Relaxed point defects in MnCo5Al4 (P4/mmm)

Each is one defect in a periodic cell, named by the atoms that it adds and removes. Nearby atoms may have rearranged, and its site needn't be the most stable one. Unless it was free, the lattice is the bulk crystal's, which may come from another functional.

One Mn vacancy (Al40Co50Mn9, net moment 46.9 μB), relaxed in r2SCAN:
99
Lattice="-8.532 -2.844 0 -2.844 8.532 0 0 -2.844 -14.1259" pbc="T T T"
Co -8.496 -5.653 -14.11
Mn -8.491 -2.867 -14.096
Mn -5.721 -2.872 -14.098
Mn -8.555 2.887 -14.096
Co -1.406 -1.459 -12.734
Co -7.112 -1.385 -12.69
Co -4.278 -1.43 -12.694
Co -9.987 1.437 -12.733
Co -7.117 1.446 -12.696
Co -4.26 1.423 -12.702
Co -1.405 1.409 -12.696
Co -7.075 4.271 -12.69
Co -4.224 4.302 -12.727
Al -5.728 -2.881 -11.359
Al -8.493 -2.871 -11.349
Al -2.838 -2.84 -11.314
Al -8.538 0.016 -11.321
Al -5.685 0.011 -11.318
Al -2.836 -0.007 -11.328
Al -2.84 2.841 -11.321
Al -8.558 2.886 -11.349
Al -5.67 2.852 -11.323
Al -2.797 5.733 -11.337
Co -7.107 -1.423 -9.891
Co -4.268 -1.422 -9.886
Co -1.406 -1.421 -9.895
Co -9.952 1.437 -9.894
Co -7.112 1.435 -9.885
Co -4.261 1.426 -9.878
Co -1.415 1.418 -9.886
Co -7.111 4.271 -9.89
Co -4.25 4.277 -9.886
Co -7.106 -4.262 -9.843
Al -8.529 -2.839 -8.479
Al -5.683 -2.838 -8.481
Al -8.529 0.004 -8.488
Al -5.689 0.003 -8.486
Al -2.839 -0.002 -8.487
Al -8.527 2.847 -8.478
Al -2.836 2.848 -8.485
Al -5.685 2.852 -8.486
Al -5.684 5.692 -8.486
Al -2.84 5.692 -8.475
Co -7.107 -1.419 -7.072
Co -4.263 -1.419 -7.071
Co -1.42 -1.421 -7.07
Co -9.951 1.425 -7.07
Co -7.106 1.425 -7.071
Co -4.263 1.425 -7.074
Co -1.421 1.426 -7.071
Co -9.949 4.269 -7.052
Co -7.106 4.27 -7.069
Co -4.264 4.267 -7.071
Al -8.531 -2.842 -5.664
Al -5.684 -2.841 -5.659
Al -8.53 0.003 -5.662
Al -5.684 0.004 -5.661
Al -2.843 0.003 -5.66
Al -8.528 2.845 -5.655
Al -5.685 2.846 -5.658
Al -2.844 2.847 -5.658
Al -5.686 5.689 -5.658
Al -2.842 5.688 -5.656
Co -7.108 -1.42 -4.268
Co -4.263 -1.42 -4.258
Co -9.952 1.421 -4.255
Co -7.108 1.424 -4.259
Co -4.266 1.424 -4.256
Co -1.423 1.423 -4.26
Co -9.952 4.265 -4.255
Co -7.108 4.268 -4.256
Co -4.265 4.269 -4.254
Co -4.265 7.111 -4.256
Al -8.535 -2.847 -2.851
Al -8.531 0.001 -2.82
Al -5.696 -0.005 -2.811
Al -2.844 0 -2.808
Al -8.533 2.849 -2.803
Al -5.694 2.848 -2.806
Al -2.841 2.835 -2.803
Al -8.529 5.689 -2.82
Al -5.68 5.699 -2.802
Al -2.838 5.685 -2.806
Co -7.147 -1.459 -1.442
Co -4.275 -1.42 -1.425
Co -9.941 1.41 -1.424
Co -7.112 1.413 -1.424
Co -4.277 1.415 -1.427
Co -1.393 1.398 -1.408
Co -9.974 4.295 -1.409
Co -7.118 4.283 -1.423
Co -4.263 4.267 -1.432
Co -4.227 7.145 -1.394
Mn -2.865 0.002 -0.008
Mn -5.69 2.849 -0.002
Mn -2.841 2.837 -0.003
Mn -8.53 2.852 -0.005
Mn -5.681 5.695 -0.002
Mn -2.836 5.665 -0.005
